Relaxed structures from a DFT study of Be on Ga's site in GaAs (F-43m)

They can include metastable forms, forms that only their symmetry keeps from distorting, and reference structures, such as a clean host or a free molecule. Many lattices were held, and may come from another functional. Learned potentials proposed many of the starting structures, and made any amorphous part.

A supercell with the defect (32 As, 1 Be and 31 Ga atoms, charge -1), relaxed in r2SCAN:
64
Lattice="0 0 -11.3358 11.3362 0 0 0 -11.3362 0" pbc="T T T"
Ga 8.507 -8.507 -11.333
As 1.416 -9.921 -9.911
As 7.103 -9.931 -9.902
As 4.252 -7.087 -9.917
As 9.931 -7.103 -9.902
As 7.087 -4.252 -9.917
As 1.41 -4.239 -9.913
As 4.239 -1.41 -9.914
As 9.919 -1.416 -9.911
Ga 8.547 -11.313 -8.456
Ga 5.672 -8.508 -8.497
Ga 11.312 -8.549 -8.456
Ga 2.826 -5.666 -8.502
Ga 8.508 -5.672 -8.497
Ga 0.02 -2.798 -8.469
Ga 5.665 -2.827 -8.503
Ga 2.799 -0.021 -8.469
As 4.243 -9.922 -7.083
As 1.415 -7.094 -7.084
As 7.102 -7.103 -7.074
As 4.24 -4.24 -7.084
As 9.921 -4.243 -7.083
As 7.092 -1.417 -7.085
As 10.027 -10.028 -6.977
As 1.325 -1.325 -7.011
Ga 8.548 -8.55 -5.692
Ga -0.001 -5.669 -5.669
Ga 5.668 -5.668 -5.675
Ga 2.793 -2.793 -5.704
Ga 5.668 0 -5.668
Ga 2.799 -8.536 -5.647
Ga 8.535 -2.798 -5.647
Be 0.02 -0.02 -5.648
As 1.326 -9.993 -4.342
As 7.093 -9.921 -4.252
As 4.24 -7.091 -4.258
As 9.92 -7.094 -4.252
As 1.41 -4.235 -4.258
As 7.091 -4.239 -4.258
As 4.234 -1.41 -4.257
As 9.993 -1.326 -4.343
Ga 2.793 -11.299 -2.874
Ga 0.021 -8.536 -2.87
Ga 11.3 -2.793 -2.875
Ga 8.536 -0.021 -2.87
Ga 5.666 -8.502 -2.842
Ga 2.823 -5.66 -2.845
Ga 8.502 -5.666 -2.842
Ga 5.66 -2.823 -2.845
As 4.24 -9.92 -1.428
As 9.921 -9.922 -1.425
As 1.411 -7.091 -1.429
As 7.087 -7.087 -1.417
As 4.248 -4.248 -1.42
As 9.92 -4.24 -1.428
As 1.41 -1.41 -1.435
As 7.091 -1.412 -1.429
Ga 5.668 -11.33 -0.001
Ga 2.827 -8.502 -0.002
Ga 5.666 -5.666 -0.002
Ga 11.33 -5.667 -0.001
Ga 2.822 -2.822 -0.009
Ga 8.502 -2.827 -0.002
Ga -0.001 0 0

A supercell with the defect (32 As, 1 Be and 31 Ga atoms, charge -1), relaxed in HSE06:
64
Lattice="0 0 -11.3358 11.3362 0 0 0 -11.3362 0" pbc="T T T"
Ga 8.507 -8.507 -11.333
As 1.416 -9.919 -9.913
As 7.101 -9.931 -9.903
As 4.252 -7.087 -9.917
As 9.931 -7.101 -9.903
As 7.087 -4.251 -9.917
As 1.41 -4.238 -9.911
As 4.237 -1.41 -9.912
As 9.919 -1.416 -9.913
Ga 8.548 -11.313 -8.455
Ga 5.672 -8.507 -8.497
Ga 11.312 -8.549 -8.456
Ga 2.828 -5.667 -8.501
Ga 8.507 -5.671 -8.497
Ga 0.021 -2.795 -8.466
Ga 5.665 -2.829 -8.502
Ga 2.795 -0.021 -8.466
As 4.242 -9.921 -7.083
As 1.415 -7.093 -7.085
As 7.102 -7.102 -7.074
As 4.239 -4.24 -7.082
As 9.921 -4.243 -7.083
As 7.09 -1.416 -7.085
As 10.028 -10.029 -6.976
As 1.321 -1.321 -7.005
Ga 8.549 -8.55 -5.692
Ga -0.001 -5.668 -5.668
Ga 5.668 -5.668 -5.671
Ga 2.791 -2.792 -5.703
Be 0.017 -0.016 -5.651
Ga 5.667 0 -5.668
Ga 2.795 -8.538 -5.647
Ga 8.537 -2.795 -5.648
As 1.321 -9.999 -4.347
As 7.092 -9.92 -4.252
As 4.238 -7.093 -4.258
As 9.919 -7.093 -4.253
As 1.411 -4.236 -4.257
As 7.093 -4.238 -4.258
As 4.234 -1.411 -4.257
As 9.999 -1.321 -4.348
Ga 2.791 -11.301 -2.876
Ga 0.021 -8.538 -2.872
Ga 11.301 -2.792 -2.878
Ga 8.539 -0.021 -2.873
Ga 5.666 -8.503 -2.84
Ga 2.825 -5.662 -2.843
Ga 8.503 -5.666 -2.84
Ga 5.662 -2.824 -2.844
As 4.24 -9.922 -1.429
As 9.921 -9.921 -1.425
As 1.41 -7.093 -1.43
As 7.087 -7.087 -1.417
As 4.249 -4.249 -1.419
As 9.922 -4.24 -1.429
As 1.411 -1.412 -1.434
As 7.093 -1.41 -1.43
Ga 5.668 -11.333 -0.001
Ga 2.829 -8.503 -0.002
Ga 5.667 -5.667 -0.001
Ga 11.333 -5.668 0
Ga 2.824 -2.825 -0.006
Ga 8.503 -2.828 -0.002
Ga 0 0 -0.001

A supercell with the defect (32 As, 1 Be and 31 Ga atoms, charge -1), relaxed in PBEsol:
64
Lattice="0 0 -11.3358 11.3362 0 0 0 -11.3362 0" pbc="T T T"
Ga 8.507 -8.507 -11.331
As 1.416 -9.919 -9.913
As 7.104 -9.933 -9.9
As 4.252 -7.087 -9.917
As 9.933 -7.103 -9.901
As 7.087 -4.252 -9.917
As 1.411 -4.238 -9.911
As 4.237 -1.409 -9.912
As 9.919 -1.417 -9.914
Ga 8.55 -11.314 -8.453
Ga 11.311 -8.552 -8.454
Ga 5.672 -8.507 -8.497
Ga 2.828 -5.667 -8.501
Ga 8.508 -5.672 -8.497
Ga 0.02 -2.796 -8.467
Ga 5.665 -2.828 -8.503
Ga 2.796 -0.02 -8.467
As 4.243 -9.921 -7.083
As 1.415 -7.094 -7.085
As 7.103 -7.103 -7.072
As 4.239 -4.24 -7.083
As 9.921 -4.243 -7.083
As 7.09 -1.417 -7.085
As 10.035 -10.037 -6.969
As 1.317 -1.317 -7.006
Ga 8.55 -8.552 -5.693
Ga 0 -5.669 -5.668
Ga 5.668 -5.668 -5.672
Ga 2.79 -2.791 -5.707
Ga 5.667 0 -5.666
Ga 2.797 -8.537 -5.647
Ga 8.536 -2.796 -5.648
Be 0.023 -0.022 -5.645
As 1.317 -9.998 -4.35
As 9.998 -1.318 -4.352
As 7.092 -9.919 -4.252
As 4.238 -7.092 -4.258
As 9.918 -7.094 -4.253
As 1.41 -4.232 -4.258
As 7.092 -4.238 -4.258
As 4.231 -1.411 -4.258
Ga 2.791 -11.297 -2.877
Ga 0.021 -8.537 -2.871
Ga 11.297 -2.791 -2.878
Ga 8.538 -0.02 -2.872
Ga 5.666 -8.501 -2.84
Ga 2.824 -5.66 -2.845
Ga 8.502 -5.667 -2.841
Ga 5.66 -2.824 -2.845
As 4.24 -9.922 -1.428
As 9.921 -9.921 -1.425
As 1.411 -7.092 -1.431
As 7.087 -7.087 -1.416
As 4.248 -4.248 -1.419
As 9.922 -4.24 -1.429
As 1.41 -1.411 -1.437
As 7.092 -1.41 -1.431
Ga 5.669 -11.332 0
Ga 2.829 -8.502 -0.002
Ga 5.667 -5.667 -0.001
Ga 11.333 -5.668 0
Ga 2.823 -2.823 -0.008
Ga 8.502 -2.829 -0.003
Ga 0.001 -0.001 -0.001

A supercell with the defect (32 As, 1 Be and 31 Ga atoms, charge -1), relaxed in RPBE:
64
Lattice="0 0 -11.3358 11.3362 0 0 0 -11.3362 0" pbc="T T T"
Ga 8.507 -8.507 -11.332
As 1.416 -9.919 -9.912
As 7.106 -9.933 -9.899
As 4.252 -7.087 -9.917
As 9.933 -7.105 -9.9
As 7.087 -4.252 -9.917
As 1.411 -4.236 -9.909
As 4.236 -1.409 -9.911
As 9.918 -1.417 -9.912
Ga 11.309 -8.555 -8.451
Ga 5.672 -8.506 -8.497
Ga 2.828 -5.667 -8.501
Ga 8.506 -5.672 -8.498
Ga 0.021 -2.793 -8.464
Ga 5.664 -2.828 -8.503
Ga 2.793 -0.021 -8.464
Ga 8.553 -11.312 -8.449
As 4.243 -9.921 -7.083
As 1.415 -7.095 -7.086
As 7.105 -7.105 -7.071
As 4.238 -4.239 -7.082
As 9.92 -4.244 -7.084
As 7.089 -1.417 -7.085
As 10.045 -10.047 -6.959
As 1.308 -1.308 -6.996
Ga 8.554 -8.555 -5.695
Ga 0 -5.669 -5.668
Ga 5.669 -5.668 -5.672
Ga 2.787 -2.788 -5.709
Ga 5.666 0 -5.667
Ga 2.793 -8.54 -5.646
Ga 8.54 -2.793 -5.648
Be 0.023 -0.022 -5.645
As 1.309 -10.008 -4.359
As 10.008 -1.309 -4.361
As 7.092 -9.919 -4.252
As 4.237 -7.094 -4.258
As 9.919 -7.095 -4.252
As 1.409 -4.231 -4.258
As 7.095 -4.236 -4.258
As 4.23 -1.411 -4.257
Ga 2.788 -11.295 -2.88
Ga 0.022 -8.541 -2.874
Ga 11.295 -2.788 -2.881
Ga 8.541 -0.022 -2.875
Ga 5.666 -8.501 -2.84
Ga 2.823 -5.659 -2.846
Ga 8.503 -5.667 -2.841
Ga 5.66 -2.823 -2.845
As 4.239 -9.922 -1.429
As 9.921 -9.921 -1.425
As 1.411 -7.094 -1.432
As 7.087 -7.087 -1.416
As 4.248 -4.248 -1.42
As 9.923 -4.24 -1.429
As 1.41 -1.411 -1.438
As 7.094 -1.41 -1.432
Ga 5.669 -11.332 0
Ga 2.829 -8.502 -0.002
Ga 5.666 -5.666 -0.002
Ga 11.334 -5.668 0.001
Ga 2.823 -2.823 -0.009
Ga 8.502 -2.829 -0.003
Ga 0 -0.001 -0.001
